Relaxed crystal structures

Lu5Fe2O12 (C2), relaxed in r2SCAN+U:
{"group": "C2", "cell": {"a": 11.903, "b": 5.711, "c": 7.021, "beta": 107.28}, "sites": [["Fe", "2a", 0, 0.25, 0], ["Fe", "2a", 0, 0.764, 0], ["Lu", "2b", 0, 0.0116, 0.5], ["Lu", "4c", 0.1965, 0.502, 0.3594], ["Lu", "4c", 0.3078, 0.0036, 0.1685], ["O", "4c", 0.1624, 0.2674, 0.0804], ["O", "4c", 0.1595, 0.7461, 0.0791], ["O", "4c", 0.1547, 0.2554, 0.5769], ["O", "4c", 0.1504, 0.7548, 0.5746], ["O", "4c", 0.001, 0.0213, 0.1832], ["O", "4c", 0.0003, 0.4915, 0.1857]]}

Lu4Fe3O12 (C2), relaxed in r2SCAN+U:
{"group": "C2", "cell": {"a": 11.686, "b": 5.679, "c": 6.903, "beta": 107.72}, "sites": [["Fe", "2a", 0, 0.25, 0], ["Fe", "2a", 0, 0.7705, 0], ["Fe", "2b", 0, 0.0166, 0.5], ["Lu", "4c", 0.1992, 0.5055, 0.3603], ["Lu", "4c", 0.3124, 0.0064, 0.1737], ["O", "4c", 0.1647, 0.2685, 0.0842], ["O", "4c", 0.1623, 0.7491, 0.0837], ["O", "4c", 0.1441, 0.2504, 0.5674], ["O", "4c", 0.1413, 0.7663, 0.5654], ["O", "4c", -0.0006, 0.0203, 0.1907], ["O", "4c", 0.0018, 0.4938, 0.186]]}

Lu4CuFe3O12 (P-1), relaxed in r2SCAN+U:
{"group": "P-1", "cell": {"a": 5.185, "b": 5.542, "c": 7.535, "alpha": 89.61, "beta": 89.73, "gamma": 90.05}, "sites": [["Cu", "1c", 0, 0.5, 0], ["Fe", "1d", 0.5, 0, 0], ["Fe", "1g", 0, 0.5, 0.5], ["Fe", "1f", 0.5, 0, 0.5], ["Lu", "2i", 0.9797, 0.0754, 0.2456], ["Lu", "2i", 0.4756, 0.4279, 0.7535], ["O", "2i", 0.1224, 0.4556, 0.2496], ["O", "2i", 0.621, 0.0458, 0.7507], ["O", "2i", 0.6899, 0.305, 0.06], ["O", "2i", 0.1902, 0.193, 0.9419], ["O", "2i", 0.6898, 0.3073, 0.436], ["O", "2i", 0.1887, 0.1931, 0.5643]]}

Lu2FeO5 (C2/c), relaxed in r2SCAN+U:
{"group": "C2/c", "cell": {"a": 10.806, "b": 5.167, "c": 7.217, "beta": 109.27}, "sites": [["Lu", "8f", 0.1701, 0.4568, 0.3295], ["Fe", "4a", 0, 0, 0], ["O", "4e", 0, 0.165, 0.25], ["O", "8f", 0.1307, 0.2332, 0.0184], ["O", "8f", 0.1544, 0.2583, 0.6075]]}

Lu4CuFe2O12 (C2), relaxed in r2SCAN+U:
{"group": "C2", "cell": {"a": 11.688, "b": 5.655, "c": 6.877, "beta": 107.7}, "sites": [["Fe", "2a", 0, 0.25, 0], ["Cu", "2a", 0, 0.7694, 0], ["Fe", "2b", 0, 0.0171, 0.5], ["Lu", "4c", 0.1992, 0.5141, 0.3594], ["Lu", "4c", 0.312, 0.0144, 0.1713], ["O", "4c", 0.1643, 0.272, 0.0844], ["O", "4c", 0.1641, 0.7543, 0.0851], ["O", "4c", 0.1426, 0.2559, 0.5668], ["O", "4c", 0.141, 0.773, 0.5652], ["O", "4c", -0.0004, 0.0228, 0.1923], ["O", "4c", 0.002, 0.4982, 0.1848]]}

Lu4Fe3O12 (P1), relaxed in r2SCAN+U:
{"group": "P1", "cell": {"a": 6.563, "b": 5.655, "c": 6.923, "alpha": 90.1, "beta": 105.71, "gamma": 115.89}, "sites": [["Fe", "1a", 0, 0.25, 0], ["Fe", "1a", -0.0016, 0.7584, -0.003], ["Fe", "1a", 0.3911, 0.6903, 0.3601], ["Lu", "1a", -0.0094, 0.0015, 0.4913], ["Lu", "1a", 0.5978, 0.296, 0.6315], ["Lu", "1a", 0.6088, 0.305, 0.1629], ["Lu", "1a", 0.3811, 0.6905, 0.8229], ["O", "1a", 0.3254, 0.4392, 0.0928], ["O", "1a", 0.6705, 0.0988, 0.9133], ["O", "1a", 0.3153, 0.8971, 0.0813], ["O", "1a", 0.6733, 0.5771, 0.9134], ["O", "1a", 0.3049, 0.4136, 0.5546], ["O", "1a", 0.6708, 0.0723, 0.4145], ["O", "1a", 0.292, 0.8907, 0.5572], ["O", "1a", 0.6894, 0.5979, 0.4204], ["O", "1a", -0.0048, 0.014, 0.1772], ["O", "1a", 1.0106, 0.0283, 0.8143], ["O", "1a", 0.0041, 0.4901, 0.191], ["O", "1a", 0.9957, 0.4882, 0.8077]]}

Lu4Fe3O12 (C2/m), relaxed in r2SCAN:
{"group": "C2/m", "cell": {"a": 11.692, "b": 5.561, "c": 6.918, "beta": 107.83}, "sites": [["Lu", "4i", 0.302, 0, 0.1418], ["Lu", "4i", 0.3142, 0, 0.6727], ["Fe", "2a", 0, 0, 0], ["Fe", "4h", 0, 0.2336, 0.5], ["O", "4i", 0.0009, 0, 0.3101], ["O", "4i", 0.4979, 0, 0.3225], ["O", "8j", 0.1412, 0.242, 0.0648], ["O", "8j", 0.1626, 0.2549, 0.5842]]}

Fe4O5 (Cmcm), relaxed in PBE+U:
{"group": "Cmcm", "cell": {"a": 2.947, "b": 10.056, "c": 12.671}, "sites": [["Fe", "4a", 0, 0, 0], ["Fe", "8f", 0, 0.2621, 0.1154], ["Fe", "4c", 0, 0.5108, 0.25], ["O", "4c", 0, 0.1616, 0.25], ["O", "8f", 0, 0.3509, 0.5487], ["O", "8f", 0, 0.0969, 0.6417]]}
